Relaxed surfaces of Hg2TeSe (R3m)

Miller indices refer to the conventional cell with roughly a = 4.5 Å, c = 22.1 Å. A slab's termination, or an adsorbate's site, needn't be the most stable one. Unless it was free, the lattice is the bulk crystal's, which may come from another functional.

A (11-20) slab (8 Hg, 4 Se and 4 Te atoms), relaxed in RPBE with the first 8 atoms held:
16
Lattice="8.0274 0 0 -2.6844 7.5789 0 0 0 21.223" pbc="T T F"
Te 6.581 0.909 9.451
Hg -1.342 3.79 9.451
Se 1.239 4.704 9.451
Hg 1.151 7.516 9.451
Hg 0 0 11.772
Se 2.581 0.914 11.772
Hg 2.493 3.726 11.772
Te 5.239 4.699 11.772
Te 5.414 4.54 6.89
Se 2.674 0.862 7.161
Hg -2.331 7.225 7.628
Hg 2.952 3.472 7.747
Hg 1.609 7.262 13.476
Hg -0.989 3.435 13.595
Se 1.332 4.652 14.062
Te 6.756 0.751 14.333

A (11-20) slab with N added as an adsorbate (8 Hg, 1 N, 4 Se and 4 Te atoms), relaxed in RPBE with the first 8 atoms held:
17
Lattice="8.0274 0 0 -2.6844 7.5789 0 0 0 21.223" pbc="T T F"
Te 5.414 4.54 5.64
Se 2.674 0.862 5.911
Hg -2.331 7.225 6.378
Hg 2.952 3.472 6.497
Te 6.581 0.909 8.201
Hg -1.342 3.79 8.201
Se 1.239 4.704 8.201
Hg 1.151 7.516 8.201
Se 2.505 0.937 10.42
Te 5.134 4.826 10.437
Hg 2.214 3.889 10.647
Hg 7.759 0.246 10.791
Hg 6.174 3.108 12.246
Hg 0.766 7.181 12.331
Se 1.482 4.122 13.239
Te 6.872 0.806 13.39
N 1.373 5.803 13.78

A (11-20) slab (8 Hg, 4 Se and 4 Te atoms), relaxed in RPBE with the first 8 atoms held:
16
Lattice="8.0274 0 0 -2.6844 7.5789 0 0 0 21.223" pbc="T T F"
Te 5.414 4.54 5.64
Se 2.674 0.862 5.911
Hg -2.331 7.225 6.378
Hg 2.952 3.472 6.497
Te 6.581 0.909 8.201
Hg -1.342 3.79 8.201
Se 1.239 4.704 8.201
Hg 1.151 7.516 8.201
Se 2.519 0.953 10.474
Te 5.228 4.731 10.516
Hg 2.453 3.787 10.604
Hg 7.897 0.073 10.71
Hg 1.499 7.357 12.209
Hg -1.029 3.516 12.373
Se 1.296 4.731 12.864
Te 6.641 0.836 13.177

A (11-20) slab with O added as an adsorbate (8 Hg, 1 O, 4 Se and 4 Te atoms), relaxed in RPBE with the first 8 atoms held:
17
Lattice="8.0274 0 0 -2.6844 7.5789 0 0 0 21.223" pbc="T T F"
Te 5.414 4.54 5.64
Se 2.674 0.862 5.911
Hg -2.331 7.225 6.378
Hg 2.952 3.472 6.497
Te 6.581 0.909 8.201
Hg -1.342 3.79 8.201
Se 1.239 4.704 8.201
Hg 1.151 7.516 8.201
Te 5.104 4.765 10.41
Se 2.456 0.848 10.472
Hg 2.36 3.606 10.614
Hg 7.697 0.19 10.824
Hg -1.016 4.188 12.245
Hg 1.514 7.392 12.214
Se 1.406 4.677 12.894
Te 6.614 0.603 13.448
O 6.476 2.468 13.771

A (11-20) slab with O added as an adsorbate (8 Hg, 1 O, 4 Se and 4 Te atoms), relaxed in RPBE with the first 8 atoms held:
17
Lattice="8.0274 0 0 -2.6844 7.5789 0 0 0 21.223" pbc="T T F"
Te 5.414 4.54 5.64
Se 2.674 0.862 5.911
Hg -2.331 7.225 6.378
Hg 2.952 3.472 6.497
Te 6.581 0.909 8.201
Hg -1.342 3.79 8.201
Se 1.239 4.704 8.201
Hg 1.151 7.516 8.201
Se 2.396 1.004 10.358
Te 5.196 4.596 10.547
Hg 2.221 3.958 10.694
Hg 5.15 7.474 10.704
Hg 4.211 0.502 12.063
Hg -1.028 3.389 12.382
Te 6.648 0.682 13.22
Se 1.292 4.424 13.219
O 1.009 6.099 13.472

A (11-20) slab with CO added as an adsorbate (1 C, 8 Hg, 1 O, 4 Se and 4 Te atoms), relaxed in RPBE with the first 8 atoms held:
18
Lattice="8.0274 0 0 -2.6844 7.5789 0 0 0 21.223" pbc="T T F"
Te 5.414 4.54 5.64
Se 2.674 0.862 5.911
Hg -2.331 7.225 6.378
Hg 2.952 3.472 6.497
Te 6.581 0.909 8.201
Hg -1.342 3.79 8.201
Se 1.239 4.704 8.201
Hg 1.151 7.516 8.201
Se 2.512 0.95 10.469
Te 5.223 4.721 10.517
Hg 2.446 3.784 10.609
Hg 7.891 0.064 10.702
Hg 1.471 7.349 12.214
Hg -1.039 3.503 12.383
Se 1.284 4.721 12.867
Te 6.622 0.822 13.17
C 2.482 1.338 15.831
O 2.171 1.846 16.803

A (11-20) slab with Hg2 beyond the crystal's formula (22 Hg, 10 Se and 10 Te atoms), relaxed in r2SCAN+rVV10:
42
Lattice="7.7658 0 0 -2.5886 14.6311 0 0 0 27.7108" pbc="T T F"
Hg 3.388 4.812 8.132
Te 1.321 0.999 8.992
Te 3.887 8.316 9.01
Se 6.658 4.582 9.32
Se 1.439 11.887 9.336
Hg 6.205 7.092 9.826
Hg 1.04 14.402 9.833
Hg 1.293 3.604 9.962
Hg 3.764 10.879 10.087
Hg 0.222 0.096 11.387
Hg 2.795 7.36 11.405
Hg 5.388 3.888 11.526
Te 5.341 1.051 11.583
Te 0.154 8.347 11.592
Hg 0.223 11.182 11.567
Se 5.409 12.041 11.729
Se 2.809 4.705 11.795
Hg 4.057 0.033 13.855
Te 1.394 0.958 13.855
Hg 1.309 3.761 13.855
Se 6.578 4.671 13.855
Hg -1.163 7.348 13.855
Te 3.96 8.307 13.855
Hg 3.999 11.125 13.855
Se 1.445 11.988 13.855
Se 2.809 4.705 15.916
Se 5.409 12.041 15.982
Te 5.341 1.051 16.127
Te 0.154 8.347 16.119
Hg 0.223 11.182 16.144
Hg 5.388 3.888 16.185
Hg 0.222 0.096 16.324
Hg 2.795 7.36 16.306
Hg 3.764 10.879 17.624
Hg 1.293 3.604 17.749
Hg 6.205 7.092 17.885
Hg 1.04 14.402 17.878
Se 6.658 4.582 18.391
Se 1.439 11.887 18.375
Te 1.321 0.999 18.719
Te 3.887 8.316 18.701
Hg 3.388 4.812 19.578

A (11-20) slab with Hg2Te2 beyond the crystal's formula (12 Hg, 5 Se and 7 Te atoms), relaxed in r2SCAN+rVV10:
24
Lattice="7.76 0 0 -2.5905 7.321 0 0 0 27.7108" pbc="T T F"
Te 5.216 4.239 6.609
Hg 4.262 6.296 7.951
Hg -0.537 4.357 8.321
Te 6.236 1.159 9.352
Se 1.669 4.779 9.408
Hg 1.275 7.212 10.259
Te 5.241 4.361 11.317
Hg 4.788 7.081 11.563
Se 2.163 1.004 11.78
Hg 2.574 3.703 11.853
Hg 3.633 0.069 13.855
Te 6.29 0.939 13.855
Hg 6.214 3.901 13.855
Se 1.115 4.65 13.855
Se 2.163 1.004 15.931
Hg 2.574 3.703 15.857
Hg 4.788 7.081 16.148
Te 5.241 4.361 16.394
Hg 1.275 7.212 17.452
Se 1.669 4.779 18.303
Te 6.236 1.159 18.358
Hg -0.537 4.357 19.39
Hg 4.262 6.296 19.76
Te 5.216 4.239 21.102

A (11-20) slab with Hg4 beyond the crystal's formula (14 Hg, 5 Se and 5 Te atoms), relaxed in r2SCAN+rVV10:
24
Lattice="7.76 0 0 -2.5905 7.321 0 0 0 27.7108" pbc="T T F"
Hg 3.922 4.108 7.89
Hg 1.939 1.513 8.095
Te 6.06 0.553 8.974
Se 0.74 4.473 9.318
Hg 6.224 3.209 9.707
Hg 0.986 7.068 9.937
Hg 4.703 7.159 11.373
Hg 1.888 3.528 11.495
Te 4.604 4.35 11.648
Se 2.013 0.804 11.763
Te 6.03 0.614 13.855
Hg 6.065 3.404 13.855
Se 0.779 4.371 13.855
Hg 0.772 7.046 13.855
Se 2.013 0.804 15.948
Te 4.604 4.35 16.063
Hg 1.888 3.528 16.216
Hg 4.703 7.159 16.337
Hg 0.986 7.068 17.773
Hg 6.224 3.209 18.004
Se 0.74 4.473 18.393
Te 6.06 0.553 18.737
Hg 1.939 1.513 19.616
Hg 3.922 4.108 19.821

A (11-20) slab with Te2 beyond the crystal's formula (12 Hg, 6 Se and 8 Te atoms), relaxed in r2SCAN+rVV10:
26
Lattice="7.76 0 0 -2.5905 7.321 0 0 0 29.9526" pbc="T T F"
Te 4.852 6.424 7.562
Hg -0.971 5.199 8.928
Te 6.584 0.903 9.447
Se 1.37 4.448 9.446
Hg 1.693 6.956 10.215
Te 4.994 3.943 11.225
Se 2.303 0.594 11.702
Hg 2.263 3.365 11.799
Hg 4.993 6.669 11.778
Hg 6.296 3.259 13.557
Hg 1.003 6.978 13.844
Se 1.005 4.253 13.926
Te 6.294 0.458 13.986
Se 2.3 0.593 16.027
Te 4.998 4.118 15.966
Hg 2.299 3.317 16.109
Hg 5.001 6.919 16.395
Hg 6.289 3.009 18.175
Hg 0.967 7.025 18.153
Se 1.008 4.255 18.25
Te 6.289 0.283 18.727
Hg 2.988 3.296 19.737
Se 2.665 0.787 20.507
Te 5.289 4.563 20.506
Hg 0.324 1.539 21.025
Te 6.147 2.764 22.391

A (1 1 -2 12) slab (32 Hg, 16 Se and 16 Te atoms), relaxed in r2SCAN+rVV10 with the first 24 atoms held:
64
Lattice="12.678 0 0 -6.3355 14.1776 0 0 0 25.625" pbc="T T F"
Hg 6.334 0.002 10.772
Hg 9.505 7.091 10.772
Te 4.675 2.162 11.381
Se 11.035 2.153 11.409
Se 1.528 9.242 11.409
Te 7.846 9.251 11.381
Hg -0.124 4.309 12.029
Hg 3.047 11.398 12.029
Hg 6.334 4.256 12.189
Hg -3.173 11.345 12.189
Se -1.643 6.407 12.826
Te 4.675 6.416 12.798
Te -4.832 13.505 12.798
Se 1.528 13.495 12.826
Hg 9.383 1.474 13.447
Hg -0.124 8.563 13.447
Hg 3.162 1.421 13.606
Hg 6.334 8.51 13.606
Te 1.504 3.581 14.216
Se 7.864 3.572 14.244
Se -1.643 10.66 14.244
Te 4.675 10.67 14.216
Hg 9.383 5.728 14.864
Hg -0.124 12.817 14.864
Te 2.079 10.237 6.843
Se 4.935 3.339 7.161
Hg 2.337 12.579 8.056
Hg 5.201 5.555 8.243
Te 7.582 0.833 8.32
Te -1.82 7.831 8.333
Se 1.254 0.73 8.481
Se 4.345 7.926 8.456
Hg 3.182 2.507 8.755
Hg 0.439 9.483 8.839
Hg -0.008 6.081 8.997
Hg -3.291 13.311 9.084
Hg 9.025 2.591 9.811
Hg 5.607 9.762 9.795
Te 7.79 5.066 9.894
Se 4.521 12.152 9.914
Te -1.368 11.781 10.03
Se 1.754 4.77 10.107
Hg 3.043 7.17 10.659
Hg 6.136 14.14 10.675
Hg 3.009 5.835 14.977
Hg 6.249 12.896 15.012
Te 11.234 1.157 15.6
Se 8.132 8.053 15.567
Se 4.616 0.593 15.704
Hg 5.716 2.901 15.712
Hg 2.494 10.097 15.844
Te 1.168 7.706 15.863
Hg 6.397 6.513 16.427
Hg 3.015 13.782 16.618
Hg -2.825 10.775 16.654
Hg 0.347 3.646 16.909
Se 4.655 4.894 17.034
Se -5.015 12.164 17.144
Te -2.1 4.838 17.284
Te 1.175 12.04 17.349
Hg 1.993 0.362 17.524
Hg -1.536 7.389 17.869
Se 2.231 2.671 18.315
Te -1.499 9.836 18.824

A (1 2 -3 11) slab (18 Hg, 9 Se and 9 Te atoms), relaxed in r2SCAN+rVV10 with the first 12 atoms held:
36
Lattice="10.0211 0 0 -5.0061 10.7502 0 0 0 24.4103" pbc="T T F"
Te 2.915 7.99 10.677
Hg 5.013 9.816 10.9
Se 5.946 4.706 11.289
Hg -2.154 6.615 11.369
Te 8.924 1.447 11.859
Hg 1.001 3.273 12.082
Se -3.073 8.913 12.471
Hg 3.855 0.072 12.551
Te -0.094 5.654 13.041
Hg 2.004 7.48 13.265
Se 2.936 2.37 13.654
Hg 4.858 4.279 13.734
Te 4.659 6.635 6.721
Se 7.443 3.49 7.699
Hg -3.356 8.073 7.894
Te -4.382 10.644 8.248
Hg -0.329 4.059 8.524
Se -1.145 7.185 8.977
Hg 4.967 5.535 9.081
Hg 2.574 1.464 9.194
Te 2.101 4.185 9.622
Hg 0.501 8.996 9.843
Hg 7.141 2.437 9.985
Se 4.911 0.78 10.202
Te 1.068 10.047 14.176
Hg 8.098 1.528 14.528
Se 4.088 6.727 14.757
Hg -3.933 9.031 14.961
Hg -1.493 5.336 15.455
Hg 1.256 2.241 15.667
Te 6.553 3.397 15.783
Hg -0.585 8.937 15.873
Se 9.793 0.181 16.138
Hg 2.403 5.582 16.13
Te -2.503 7.553 16.983
Se 0.631 4.281 17.181

A (1 2 -3 14) slab (20 Hg, 10 Se and 10 Te atoms), relaxed in r2SCAN+rVV10 with the first 14 atoms held:
40
Lattice="10.0211 0 0 0 11.8625 0 0 0 24.8329" pbc="T T F"
Te 4.921 2.542 11.06
Se 9.958 8.473 11.085
Hg 0.855 11.015 11.275
Hg 6.016 5.084 11.415
Te 3.918 6.779 12.132
Se 8.955 0.847 12.156
Hg 9.873 3.389 12.346
Hg 5.013 9.321 12.487
Se 7.952 5.084 13.228
Te 2.915 11.015 13.203
Hg 8.87 7.626 13.417
Hg 4.01 1.695 13.558
Te 1.912 3.389 14.274
Se 6.949 9.321 14.299
Te 7.708 1.631 7.515
Se 2.252 7.854 7.606
Hg 10.012 0.557 8.076
Hg 4.105 9.163 8.54
Te 6.574 5.839 8.624
Hg 8.616 4.021 8.71
Se 2.186 11.784 8.964
Hg 7.928 7.862 9.715
Hg 2.447 2.4 9.808
Te 6.144 10.126 9.949
Se 0.823 4.381 9.976
Hg 2.19 7.04 10.025
Hg 7.11 0.996 10.268
Hg 8.029 11.813 14.62
Hg 2.661 6.094 14.65
Se 6.165 1.922 15.131
Te 0.579 7.553 15.638
Hg 1.682 10.077 15.588
Hg 7.151 4.962 15.924
Hg 5.19 8.369 16.142
Se 4.762 5.881 16.32
Hg 5.028 0.167 16.428
Hg 0.114 2.589 16.426
Te 9.776 11.758 16.734
Se 3.849 10.153 17.453
Te 9.041 4.628 17.766
